Relaxed structures: Pm-3m SrHg(110) on Pm-3m SrTl(110)

1 cell of SrHg(110) on 1 of SrTl(110), with [001] along [001]; the film is strained by +2.1% and +2.1% in the plane and −1.1% along its normal. The learned potential PET-MAD placed the film on the substrate, for up to three pairs of terminations. DFT then relaxed up to 6 Å on each side of the interface, with the rest of the substrate held and the rest of the film rigid, and the same atoms of each slab alone.

The interface (5 Hg, 10 Sr and 5 Tl atoms), relaxed in r2SCAN+rVV10:
20
Lattice="4.033 0 0 0 5.7036 0 0 0 38.4" pbc="T T F"
Sr 4.032 0.01 6.553
Tl 2.014 2.868 6.765
Tl 2.019 0.003 9.375
Sr 4.031 2.852 9.547
Sr 0 0 12.35
Tl 2.017 2.852 12.35
Tl 2.018 0.009 15.224
Sr 0.003 2.858 15.225
Sr 0.002 0 18.127
Tl 2.019 2.849 18.055
Hg 2.02 0.015 20.899
Sr 0.003 2.86 20.912
Sr 0.005 0.007 23.606
Hg 2.021 2.857 23.618
Hg 2.022 0.009 26.293
Sr 0.005 2.861 26.293
Sr 0.006 0.009 29.016
Hg 2.018 2.861 29.097
Hg 2.013 0.007 31.674
Sr 0.001 2.859 31.819

The slab of Pm-3m SrTl(110) alone (5 Sr and 5 Tl atoms), relaxed in r2SCAN+rVV10:
10
Lattice="4.033 0 0 0 5.7036 0 0 0 25.6" pbc="T T F"
Sr 4.032 0.01 7.004
Tl 2.014 2.868 7.215
Tl 2.019 0.003 9.825
Sr 4.031 2.852 9.998
Sr 0 0 12.801
Tl 2.017 2.852 12.801
Sr 4.032 2.847 15.606
Tl 2.018 5.699 15.759
Tl 2.017 2.847 18.4
Sr 0.004 5.693 18.596

The strained slab of Pm-3m SrHg(110) alone (5 Hg and 5 Sr atoms), relaxed in r2SCAN+rVV10:
10
Lattice="4.033 0 0 0 5.7036 0 0 0 25.6" pbc="T T F"
Sr 0.008 2.868 7.375
Hg 2.025 0.017 7.577
Hg 2.026 2.869 10.04
Sr 0.01 0.016 10.154
Hg 2.026 0.015 12.801
Sr 0.01 2.867 12.801
Sr 0.011 0.015 15.525
Hg 2.023 2.867 15.606
Hg 2.018 0.013 18.182
Sr 0.006 2.865 18.327
